Relaxed point defects in CdZnSeS (R3m)

Each is one defect in a periodic cell, named by the atoms that it adds and removes. Nearby atoms may have rearranged, and its site needn't be the most stable one. Unless it was free, the lattice is the bulk crystal's, which may come from another functional.

Li in place of one Zn atom (Cd23LiS23Se23Zn22, charge -1), relaxed in r2SCAN:
92
Lattice="0 2.3353 13.5289 12.1345 -2.3353 6.7644 10.1121 10.5088 0" pbc="T T T"
S 4.032 -0.004 2.524
S 6.066 3.511 2.526
S 8.084 7 2.543
S 12.127 6.998 2.539
S 10.114 10.508 2.54
Zn 4.05 2.327 3.181
Zn 8.086 2.346 3.193
Zn 6.068 5.839 3.208
Zn 10.108 5.825 3.186
Zn 12.126 9.329 3.212
Se 10.126 -1.172 5.638
Se 8.103 2.34 5.633
Se 12.142 2.335 5.631
Se 4.069 2.351 5.61
Se 10.12 5.822 5.617
Se 14.156 5.843 5.646
Se 6.081 5.853 5.648
Se 12.126 9.349 5.645
Se 16.178 9.335 5.639
Se 8.11 9.351 5.647
Cd 14.162 1.15 6.762
Cd 2.058 1.186 6.775
Cd 6.075 1.17 6.753
Cd 10.125 1.155 6.762
Cd 4.059 4.676 6.771
Cd 8.102 4.672 6.77
Cd 12.137 4.666 6.771
Cd 16.189 4.681 6.777
Cd 10.116 8.144 6.786
Cd 14.145 8.183 6.78
Cd 18.216 8.166 6.756
S 2.146 1.234 9.268
S 6.107 1.164 9.282
S 10.13 1.156 9.295
S 14.165 1.156 9.298
S 8.089 4.63 9.297
S 12.153 4.623 9.3
S 4.075 4.703 9.301
S 16.181 4.67 9.314
S 10.122 8.036 9.275
S 14.161 8.169 9.307
S 18.21 8.169 9.295
Zn 2.066 3.487 9.939
Zn 8.128 6.975 9.945
Zn 12.107 6.97 9.946
Li 10.13 10.502 9.853
Zn 14.171 10.546 9.937
Zn 8.107 -0.005 9.953
Zn 12.144 -0.012 9.974
Zn 6.071 3.491 9.959
Zn 10.118 3.484 9.965
Zn 14.166 3.486 9.969
Zn 16.174 7.016 9.969
Zn 20.229 7 9.977
Se 8.082 0.003 12.383
Se 12.138 -0.018 12.407
Se 2.01 3.496 12.396
Se 6.06 3.502 12.402
Se 10.121 3.495 12.406
Se 14.16 3.495 12.41
Se 8.094 7.022 12.399
Se 12.15 7.018 12.4
Se 16.194 7.002 12.411
Se 10.113 10.508 12.36
Se 14.153 10.494 12.393
Cd 4.032 2.321 13.513
Cd 8.088 2.333 13.526
Cd 12.139 2.313 13.542
Cd 6.081 5.849 13.519
Cd 10.121 5.849 13.507
Cd 14.156 5.842 13.534
Cd 16.172 9.35 13.534
Cd 8.146 9.374 13.533
Cd 12.087 9.376 13.526
Cd 10.117 12.781 13.53
Cd 18.225 5.858 13.554
Cd 20.202 9.356 13.555
S 10.114 5.828 16.045
S 20.113 9.411 16.044
S 12.134 2.327 16.069
S 8.054 2.366 16.058
S 14.159 5.835 16.071
S 18.217 5.852 16.078
S 16.136 9.346 16.066
Zn 6.049 1.168 16.725
Zn 10.065 1.152 16.712
Zn 12.133 4.648 16.718
Zn 16.204 4.694 16.726
Zn 14.136 8.17 16.732
Zn 18.197 8.224 16.716
Se 16.177 4.679 19.17
Se 18.213 8.163 19.171

One interstitial Cu atom (Cd13CuS13Se13Zn13), relaxed in r2SCAN with the lattice free:
53
Lattice="8.1595 -2.3056 6.7815 2.0023 -8.2259 -6.7906 -0.0056 -0.0229 -20.3458" pbc="T T T"
S 2.417 -8.036 -24.721
Zn 2.13 -5.772 -23.945
Se 8.07 -9.422 -21.47
Se 2.015 -5.943 -21.487
Cd 2.049 -3.578 -20.362
Cd 4.077 -7.073 -20.342
S 4.073 -7.068 -17.813
S 8.17 -7.072 -17.807
S 2.072 -3.529 -17.826
Zn 6.11 -8.222 -17.153
Zn 4.091 -4.72 -17.169
Zn 2.273 -1.186 -17.238
Zn 2.036 -8.224 -17.142
Se 1.936 -1.179 -14.757
Se 6.067 -8.259 -14.708
Se 8.137 -4.763 -14.691
Se 4.026 -4.723 -14.712
Cd 2.015 -5.933 -13.571
Cd 6.061 -5.896 -13.605
Cd 4.003 -2.375 -13.613
Cd 8.11 -2.402 -13.641
Cd 8.104 -9.345 -13.542
S 6.049 -5.98 -11.056
S 3.953 -2.371 -11.062
S 8.167 -9.354 -11.018
S 2.032 -5.925 -11.031
Zn 4.025 -7.145 -10.392
Zn 8.189 -7.012 -10.374
Zn 1.963 -3.586 -10.366
Zn 5.648 -3.791 -10.334
Cu 7.733 -2.918 -9.319
Se 4.049 -7.124 -7.934
Se 8.138 -7.059 -7.926
Se 2.034 -3.568 -7.91
Se 0.008 -0.051 -7.901
Se 6.049 -3.548 -7.839
Cd 6.108 -8.253 -6.801
Cd 2.043 -1.219 -6.775
Cd 3.942 -4.852 -6.722
Cd 8.146 -4.775 -6.727
S 6.243 -8.196 -4.267
S 8.151 -4.667 -4.218
S 4.161 -4.618 -4.231
S 2.043 -1.235 -4.241
Zn 8.2 -9.421 -3.585
Zn 6.147 -5.858 -3.566
Zn 4.128 -2.29 -3.575
Se 6.113 -5.888 -1.118
Se 4.091 -2.374 -1.123
Cd 8.157 -7.046 0.004
Cd 6.134 -3.534 0.004
S 6.143 -3.531 2.543
Zn 8.16 -4.712 3.194
